Relaxed structures: amorphous Si49Ge20Te31

A learned potential made each cell by melting and quenching, and DFT then relaxed it at 0 K.

A cell of the glass, with its volume free (20 Ge, 49 Si and 31 Te atoms), relaxed in r2SCAN+rVV10:
100
Lattice="13.8946 0 0 0 13.8946 0 0 0 13.8946" pbc="T T T"
Si 12.252 13.851 0.295
Ge 5.044 2.838 0.372
Si 1.601 9.619 0.545
Si 0.312 1.152 0.658
Te 5.687 12.477 0.844
Si 6.585 0.958 0.87
Si 9.933 2.998 0.879
Si 11.967 4.201 1.03
Si 0.109 7.839 1.026
Te 12.09 11.43 1.021
Si 3.829 9.191 1.242
Si 1.558 6.02 1.311
Ge 2.033 13.539 1.339
Ge 3.77 6.83 1.434
Si 7.213 5.931 1.659
Te 10.802 7.857 1.701
Si 10.78 1.056 1.796
Si 8.269 8.011 1.782
Si 13.619 2.873 2.115
Si 1.475 11.32 2.201
Si 3.666 2.959 2.378
Si 8.793 4.432 2.377
Si 10.851 5.528 2.634
Te 9.285 13.016 2.599
Si 1.61 4.151 2.712
Si 7.472 0.953 3.062
Ge 5.386 6.203 3.157
Si 13.317 11.682 3.303
Te 3.18 0.721 3.421
Te 3.501 10.383 3.469
Si 12.162 1.751 3.584
Te 7.782 9.341 3.832
Ge 7.552 3.175 3.982
Ge 5.157 3.92 3.995
Te 12.666 9.654 4.728
Ge 12.718 13.597 4.691
Ge 5.663 8.057 4.844
Te 11.634 5.537 5.027
Si 10.333 13.04 5.02
Te 6.379 13.664 5.029
Te 1.416 4.456 5.229
Si 11.099 3.056 5.308
Si 8.858 2.578 5.855
Si 3.815 3.96 5.974
Te 2.325 12.282 5.993
Si 8.627 0.271 6.214
Ge 10.907 10.973 6.198
Te 6.902 6.284 6.484
Te 2.886 7.446 6.702
Ge 0.216 13.854 6.816
Te 6.013 10.561 6.908
Te 3.57 1.933 7.432
Si 4.61 5.685 7.35
Te 12.106 2.234 7.542
Te 9.875 9.097 7.715
Ge 0.016 9.719 7.755
Ge 3.943 9.437 8.006
Si 2.045 10.889 7.996
Te 12.477 11.991 8.147
Te 8.59 3.816 8.165
Te 12.748 6.013 8.377
Ge 9.058 13.375 8.516
Si 9.99 1.73 8.921
Ge 7.692 10.01 8.855
Te 6.313 13.649 9.136
Ge 2.558 3.451 9.385
Si 4.415 5.005 9.618
Si 13.641 8.107 9.584
Te 2.408 13.374 9.846
Si 0.468 4.751 9.86
Te 7.018 7.769 10.02
Si 4.653 8.656 10.108
Ge 6.54 3.736 10.163
Si 6.979 11.614 10.595
Ge 11.076 2.127 11.037
Si 1.166 6.738 10.962
Si 3.562 6.78 10.997
Si 6.183 1.428 11.081
Si 2.378 1.761 11.104
Si 12.961 3.588 11.391
Te 12.025 8.857 11.414
Ge 5.038 10.524 11.528
Te 12.233 13.719 11.639
Si 3.152 11.952 11.834
Te 9.863 6.209 11.897
Si 8.066 4.417 11.965
Te 8.866 12.538 12.015
Te 1.116 10.528 12.105
Si 4.252 1.508 12.423
Si 0.644 2.338 12.566
Si 9.301 2.562 12.601
Si 7.794 0.823 12.711
Si 13.496 7.175 12.737
Si 12.117 5.25 12.809
Te 2.056 4.453 13.125
Ge 4.793 6.805 13.06
Si 5.526 9.138 13.451
Si 3.709 13.402 13.538
Ge 6.334 4.945 13.557
Te 7.999 9.444 13.655

A cell of the glass, with its volume free (20 Ge, 49 Si and 31 Te atoms), relaxed in r2SCAN+rVV10:
100
Lattice="13.8641 0 0 0 13.8641 0 0 0 13.8641" pbc="T T T"
Te 10.566 3.427 0.039
Si 4.054 4.436 0.016
Si 3.276 6.681 0.381
Te 7.97 9.906 0.513
Ge 8.492 1.926 0.561
Si 8.675 13.395 0.678
Te 12.519 13.502 0.703
Si 6.332 13.188 0.947
Ge 9.116 5.246 1.267
Ge 5.532 10.924 1.306
Te 2.283 1.388 1.483
Ge 11.15 9.695 1.509
Ge 10.48 12.182 1.794
Te 13.673 10.235 1.954
Si 3.72 3.396 2.062
Si 0.307 4.261 2.112
Ge 13.124 6.398 2.185
Si 7.876 3.374 2.358
Ge 2.833 7.186 2.691
Si 10.876 6 2.803
Te 2.472 11.77 2.784
Si 5.854 0.373 2.974
Si 12.89 0.293 3.126
Si 0.606 8.117 3.069
Ge 5.714 2.79 3.213
Si 2.313 4.879 3.152
Te 6.681 6.636 3.238
Si 3.561 0.162 3.281
Si 13.101 2.624 3.479
Te 10.025 8.353 3.652
Ge 5.042 10.616 3.815
Si 4.727 8.141 3.904
Si 10.968 13.064 4.015
Ge 11.194 3.986 4.164
Si 9.086 2.916 4.304
Si 0.827 13.022 4.285
Si 7.027 13.499 4.846
Ge 9.214 0.614 4.9
Te 7.513 11.056 5.034
Si 2.34 0.751 5.178
Si 0.708 2.441 5.339
Si 1.69 4.523 5.346
Si 0.052 8.203 5.28
Ge 11.694 9.174 5.542
Si 5.473 3.095 5.631
Si 7.822 6.305 5.584
Si 11.584 11.597 5.797
Ge 7.657 3.967 5.968
Si 13.778 5.957 6.088
Si 0.024 11.848 6.123
Si 4.46 7.977 6.229
Si 11.712 4.664 6.367
Ge 5.825 0.841 6.6
Si 3.653 4.307 6.648
Si 1.18 9.83 6.616
Te 3.705 10.367 6.708
Si 9.902 6.101 6.82
Si 9.824 0.8 7.208
Te 6.793 7.908 7.226
Si 3.489 0.612 7.274
Si 13.652 1.805 7.453
Si 3.368 6.434 7.606
Si 11.438 2.603 7.673
Te 10.891 8.16 7.812
Si 10.637 12.489 7.798
Si 0.238 13.38 7.897
Si 1.041 6.616 7.976
Si 3.218 2.729 8.294
Te 8.539 4.545 8.445
Te 7.621 0.957 8.559
Te 8.638 11.148 8.719
Te 0.568 8.948 8.891
Te 2.474 12.87 8.984
Si 1.054 2.896 9.141
Si 0.496 5.12 9.64
Te 12.383 12.734 9.638
Ge 10.563 3.188 9.901
Te 4.172 6.977 9.937
Te 4.935 3.06 10.105
Te 11.96 5.488 10.344
Si 9.321 9.62 10.685
Te 8.314 7.277 10.884
Te 5.722 10.896 10.876
Si 2.16 5.876 11.098
Te 1.294 1.742 11.391
Te 11.704 9.774 11.524
Ge 3.025 3.723 11.826
Si 7.964 10.936 12.002
Te 9.211 13.128 12.072
Ge 7.281 1.993 12.192
Te 1.887 9.917 12.421
Si 1.565 7.413 12.818
Te 5.157 0.516 12.935
Te 6.458 4.517 13.148
Ge 4.414 10.164 13.058
Te 5.278 7.716 13.219
Te 0.03 4.295 13.413
Ge 11.249 8.057 13.41
Ge 8.87 7.299 13.48
Si 13.326 6.796 13.718

A cell of the glass, with its volume free (20 Ge, 49 Si and 31 Te atoms), relaxed in r2SCAN+rVV10:
100
Lattice="13.9055 0 0 0 13.9055 0 0 0 13.9055" pbc="T T T"
Te 4.686 2.825 0.043
Ge 13.103 6.389 0.103
Si 8.82 1.524 0.21
Te 10.77 9.498 0.395
Si 11.674 13.34 0.366
Si 10.358 3.245 0.51
Ge 8.101 8.838 0.462
Si 4.131 0.444 0.759
Te 12.381 1.865 1.126
Te 1.742 0.783 1.332
Ge 7.142 12.451 1.807
Te 4.252 10.33 2.005
Si 8.796 0.218 2.195
Si 10.88 13.103 2.55
Te 9.595 4.403 2.647
Te 12.282 6.131 2.659
Si 5.295 13.728 2.7
Te 4.455 6.028 2.845
Te 0.808 7.539 3.248
Ge 5.945 2.134 3.33
Si 1.554 13.188 3.325
Te 7.705 8.312 3.356
Si 5.15 8.433 3.378
Te 0.162 11.04 3.564
Ge 7.938 10.956 3.585
Te 10.518 10.881 3.667
Si 3.745 12.244 3.751
Te 0.986 3.374 3.986
Si 8.122 1.291 4.139
Ge 11.728 0.625 4.285
Si 10.137 2.488 4.277
Si 0.236 0.92 4.447
Ge 3.532 6.131 5.386
Si 5.107 1.953 5.579
Si 1.223 6.805 5.606
Te 4.657 8.527 5.871
Si 0.199 4.76 5.974
Si 1.184 10.634 5.95
Ge 3.626 11.278 6.022
Te 7.191 11.606 6.038
Si 8.331 13.877 6.073
Te 11.604 5.564 6.227
Si 10.379 3.308 6.434
Si 10.688 13.769 6.437
Ge 4.49 4.108 6.507
Si 0.856 0.355 6.554
Te 3.451 0.149 6.691
Te 11.106 9.552 6.71
Te 6.767 5.445 6.781
Si 6.912 1.594 7.075
Si 0.826 8.591 7.185
Ge 0.016 12.167 7.344
Si 8.236 3.505 7.404
Si 11.524 11.894 7.58
Si 11.443 1.683 7.802
Si 0.783 3.86 8.047
Si 13.814 1.735 8.093
Si 12.677 8.501 8.444
Si 3.099 3.783 8.482
Ge 11.885 6.256 8.831
Te 8.387 8.018 8.989
Te 4.36 7.642 9.119
Si 2.17 8.841 9.125
Ge 6.073 1.546 9.326
Te 6.615 11.189 9.482
Si 0.734 12.28 9.616
Ge 8.849 3.751 9.704
Te 3.002 11.181 9.683
Si 13.509 4.788 9.834
Si 9.692 6.033 9.846
Si 0.921 0.689 9.914
Si 10.796 11.814 9.881
Si 10.56 2.038 9.964
Si 3.47 5.464 10.042
Te 3.414 1.787 10.115
Ge 7.285 13.546 10.264
Ge 9.47 9.803 10.701
Si 9.714 13.807 10.657
Si 12.932 9.087 10.769
Si 6.883 3.17 10.959
Si 12.901 11.445 10.957
Ge 12.281 3.244 11.206
Ge 1.337 5.806 11.169
Si 1.142 8.181 11.154
Te 5.63 5.363 11.374
Ge 7.303 9.985 11.914
Si 11.021 8.527 12.01
Te 0.153 1.552 12.106
Si 10.184 6.347 12.086
Si 6.418 13.583 12.448
Te 4.015 12.873 12.633
Si 6.811 1.926 12.983
Si 11.553 4.691 13.007
Si 9.694 13.552 13
Te 2.557 8.925 13.076
Te 13.608 11.937 13.381
Ge 7.878 11.972 13.4
Te 1.573 4.885 13.626
Te 8.223 6.2 13.658
Ge 3.7 6.606 13.897

A cell of the glass, with its volume free (20 Ge, 49 Si and 31 Te atoms), relaxed in r2SCAN+rVV10:
100
Lattice="13.9209 0 0 0 13.9209 0 0 0 13.9209" pbc="T T T"
Te 6.475 11.543 0.06
Si 11.354 11.332 0.456
Te 2.795 6.863 0.717
Si 6.718 9.055 0.671
Si 4.247 12.643 0.813
Si 7.514 4.921 1.047
Te 5.402 0.908 1.093
Te 11.189 7.095 1.272
Te 1.092 9.771 1.647
Si 4.939 7.874 1.709
Te 9.928 13.094 1.652
Te 13.795 13.422 2.035
Te 8.839 3.01 2.062
Si 12.915 11.066 2.149
Te 2.142 2.67 2.315
Ge 3.069 11.387 2.545
Ge 5.828 5.755 2.569
Si 7.963 9.45 2.681
Te 12.763 4.26 3.072
Si 3.67 4.555 3.173
Si 2.153 6.406 3.2
Si 9.924 8.239 3.173
Si 8.662 11.62 3.215
Si 4.372 9.506 3.353
Si 10.332 4.185 3.803
Si 11.659 9.762 3.798
Si 1.617 12.931 3.771
Te 6.762 13.123 4.056
Si 13.905 6.212 4.217
Si 1.894 1.278 4.486
Ge 9.454 6.28 4.54
Si 6.402 9.515 4.47
Si 7.126 5.771 4.595
Ge 2.855 8.229 4.615
Te 11.913 0.759 4.803
Si 13.019 8.303 5.015
Si 4.341 3.683 5.191
Te 10.147 11.213 5.271
Si 10.139 2.462 5.385
Ge 7.83 1.649 5.608
Te 0.317 11.741 5.608
Si 6.595 3.796 5.693
Te 4.05 1.259 5.759
Ge 6.316 7.575 5.833
Si 1.063 9.331 5.786
Si 0.108 1.579 6.094
Ge 6.658 11.258 6.141
Ge 0.671 5.498 6.449
Si 4.047 7.256 6.431
Ge 3.104 5.048 6.746
Si 9.851 6.716 6.861
Si 11.921 7.843 7.064
Ge 13.293 3.567 7.206
Si 10.913 3.095 7.454
Si 7.963 8.046 7.471
Te 4.325 11.193 7.542
Si 8.496 10.329 7.668
Te 1.211 0.388 8.117
Ge 6.065 3.596 8.056
Si 3.666 8.749 8.141
Si 1.325 8.924 8.139
Si 13.851 7.027 8.216
Te 7.413 1.29 8.27
Si 9.716 4.919 8.348
Te 11.098 9.953 8.405
Te 10.985 0.848 8.612
Ge 3.67 3.8 8.765
Si 7.537 5.025 9.258
Te 0.542 10.936 9.379
Si 0.004 3.48 9.523
Si 7.029 7.299 9.472
Ge 2.043 2.197 9.911
Si 4.751 7.771 9.951
Si 13.246 5.659 10.067
Si 10.905 5.868 10.126
Te 7.878 10.995 10.151
Si 10.646 8.21 10.32
Ge 12.357 1.952 10.516
Te 3.464 5.679 10.619
Te 5.22 0.997 10.918
Ge 7.661 1.834 10.947
Si 8.38 8.607 10.859
Si 7.799 4.163 11.362
Ge 5.087 11.629 11.396
Si 12.296 8.716 11.911
Ge 13.877 0.629 12.043
Te 4.22 9.08 12.012
Ge 0.256 10.312 12.047
Si 9.921 4.855 12.072
Te 12.144 12.245 12.128
Si 10.993 2.748 12.29
Te 13.549 6.516 12.437
Te 9.313 0.837 12.633
Te 2.7 12.837 12.77
Ge 3.604 1.604 12.968
Te 5.943 4.643 13.009
Si 8.406 8.32 13.149
Ge 10.621 9.194 13.61
Te 13 2.501 13.776
Si 9.135 6.195 13.838

A cell of the glass, with its volume free (20 Ge, 49 Si and 31 Te atoms), relaxed in r2SCAN+rVV10:
100
Lattice="13.941 0 0 0 13.941 0 0 0 13.941" pbc="T T T"
Si 8.105 5.947 0.006
Si 7.71 10.408 0.243
Si 9.907 7.327 0.418
Si 1.016 7.147 0.542
Ge 12.368 0.123 0.641
Si 12.389 4.1 0.612
Si 4.651 5.563 0.613
Si 8.562 12.589 0.73
Ge 4.745 0.493 1.264
Ge 5.573 10.626 1.3
Si 1.536 2.168 1.543
Si 11.554 6.088 1.548
Si 6.651 5.6 1.828
Ge 3.06 6.908 1.765
Ge 9.03 9.119 1.774
Si 11.06 10.406 1.76
Ge 2.342 13.861 1.831
Ge 13.108 2.125 1.923
Si 10.692 12.689 1.857
Te 8.821 2.309 2.009
Ge 6.498 12.854 2.116
Si 13.377 7.34 2.275
Ge 4.484 8.848 2.697
Si 4.973 2.168 2.973
Si 6.858 3.556 3.021
Ge 2.838 3.265 3.181
Si 6.266 7.349 3.385
Ge 12.309 9.158 3.383
Te 10.066 5.627 3.515
Si 2.612 5.59 3.668
Te 0.971 12.02 3.82
Si 8.204 8.62 4.029
Si 12.518 1.218 4.108
Si 10.786 13.496 4.053
Te 0.142 5.878 4.231
Ge 10.49 7.971 4.672
Te 8.425 0.161 4.85
Si 2.332 1.788 4.992
Ge 3.251 8.962 5.001
Si 0.545 0.255 5.069
Si 13.225 10.562 5.097
Te 4.763 0.97 5.269
Te 4.505 6.426 5.277
Te 7.303 4.164 5.436
Te 7.444 10.653 5.371
Te 11.74 3.081 5.526
Te 11.155 11.789 5.903
Ge 9.223 2.415 6.004
Te 1.32 3.566 6.46
Ge 5.114 9.967 6.456
Si 11.345 7.503 6.901
Te 0.472 9.602 7.078
Te 4.076 12.314 7.187
Ge 13.758 6.988 7.254
Te 10.072 5.377 7.426
Te 0.449 13.818 7.633
Ge 9.678 1.214 8.079
Si 0.053 2.31 8.248
Te 6.8 7.003 8.25
Te 10.378 9.253 8.494
Si 5.59 9.163 8.711
Te 3.173 5.301 9.062
Te 8.235 12.292 9.149
Te 5.416 1.91 9.198
Ge 11.718 2.241 9.15
Te 3.23 8.602 9.496
Si 7.987 2.086 9.587
Te 2.933 11.535 9.666
Si 10.202 5.43 9.915
Ge 1.292 3.558 9.972
Te 13.476 7.421 10.153
Si 10.907 7.642 10.331
Si 6.699 10.615 10.307
Si 6.665 5.816 10.479
Te 12 13.923 10.541
Si 8.308 4.224 10.564
Si 11.77 3.997 10.805
Si 7.84 0.134 10.926
Si 13.788 5.077 11.159
Si 4.518 5.178 11.195
Si 4.975 12.016 11.207
Si 5.549 0.387 11.267
Te 1.606 1.564 11.636
Si 7.847 9.418 12.048
Si 7.025 7.25 12.291
Ge 10.15 8.654 12.356
Si 11.116 0.918 12.709
Te 4.486 7.4 12.695
Si 8.726 3.972 12.835
Si 10.985 3.272 12.858
Si 8.904 0.192 12.958
Si 4.195 3.754 13.087
Si 5.416 1.712 13.249
Te 11.726 10.534 13.222
Te 1.173 9.306 13.289
Te 3.847 11.227 13.352
Si 1.941 3.257 13.484
Si 0.382 5.027 13.464
Si 7.708 2.081 13.653
Te 0.723 13.015 13.75

A cell of the glass, with its volume free (20 Ge, 49 Si and 31 Te atoms), relaxed in r2SCAN+rVV10:
100
Lattice="13.7573 0 0 0 13.7573 0 0 0 13.7573" pbc="T T T"
Ge 9.149 1.97 0.11
Te 13.588 6.113 0.137
Ge 3.605 9.914 0.278
Si 6.003 5.171 0.409
Si 3.349 1.941 0.478
Si 10.365 3.985 0.491
Ge 8.982 11.226 0.611
Si 1.244 10.096 0.746
Si 7.384 9.425 1.043
Si 2.984 13.372 0.995
Si 2.155 5.598 1.129
Te 0.567 12.484 1.324
Te 13.619 2.207 1.432
Te 5.625 2.771 1.363
Ge 7.274 12.903 1.391
Si 2.102 3.38 1.838
Si 8.606 7.684 1.996
Si 5.257 9.697 1.989
Si 8.35 1.118 2.26
Si 6.845 6.188 2.44
Si 0.522 8.704 2.54
Te 10.874 10.666 2.462
Si 12.47 7.142 2.603
Ge 5.741 11.803 2.924
Te 10.588 0.141 3.034
Te 10.299 4.583 2.958
Si 1.946 6.934 2.981
Si 5.452 7.892 3.444
Ge 11.803 2.482 3.456
Ge 10.435 8.286 3.453
Te 3.479 12.918 3.451
Ge 6.752 4.536 4.23
Si 7.802 2.326 4.318
Te 2.599 2.929 4.258
Te 0.012 5.774 4.38
Si 3.629 6.913 4.542
Te 0.278 10.2 4.606
Te 7.419 11.399 4.823
Si 4.343 4.688 4.875
Ge 6.392 9.083 5.352
Te 5.812 1.166 5.509
Te 12.685 13.276 5.75
Si 12.004 1.957 5.809
Ge 9.617 2.27 6.048
Te 10.248 8.46 6.095
Si 7.597 5.396 6.3
Si 11.857 5.529 6.33
Si 2.838 8.071 6.499
Si 7.877 7.681 6.614
Si 0.601 8.894 6.766
Te 3.582 11.883 6.796
Ge 9.74 4.571 6.924
Si 4.588 9.579 6.871
Te 13.145 3.456 7.454
Te 3.92 4.445 7.485
Si 6.585 1.875 7.802
Ge 12.935 7.122 7.847
Te 8.899 12.352 7.811
Te 2.128 1.059 7.89
Si 0.187 13.14 7.944
Si 8.751 1.083 7.961
Si 6.415 4.249 8.021
Ge 0.478 10.718 8.471
Ge 3.121 6.888 8.558
Si 3.692 13.153 9.03
Ge 5.52 9.751 9.097
Te 7.58 7.93 9.162
Ge 9.459 4.4 9.331
Si 5.68 0.479 9.446
Ge 6.787 12.062 9.361
Te 11.777 11.068 9.516
Te 0.903 6.108 9.575
Si 12.582 13.463 9.807
Si 7.294 5.348 9.908
Te 11.394 7.647 9.998
Ge 9.263 2.087 10.059
Si 3.685 8.629 10.277
Ge 1.583 2.237 10.447
Si 1.826 10.109 10.483
Si 11.07 5.24 10.831
Si 11.413 1.496 10.907
Si 2.795 12.194 11.023
Ge 12.851 3.506 11.097
Te 3.778 4.631 11.237
Te 8.117 11.864 11.6
Te 0.7 13.641 11.601
Si 5.801 1.188 11.679
Si 3.643 2.16 11.921
Si 7.753 2.486 11.937
Si 7.424 4.849 12.221
Te 0.099 9.54 12.281
Si 4.238 8.143 12.531
Te 6.773 8.314 12.536
Si 9.634 5.555 12.707
Si 6.243 12.991 12.931
Te 11.071 0.306 13.143
Si 4.065 12.076 13.057
Si 3.918 5.951 13.383
Si 12.565 3.782 13.475
Te 10.206 7.805 13.688
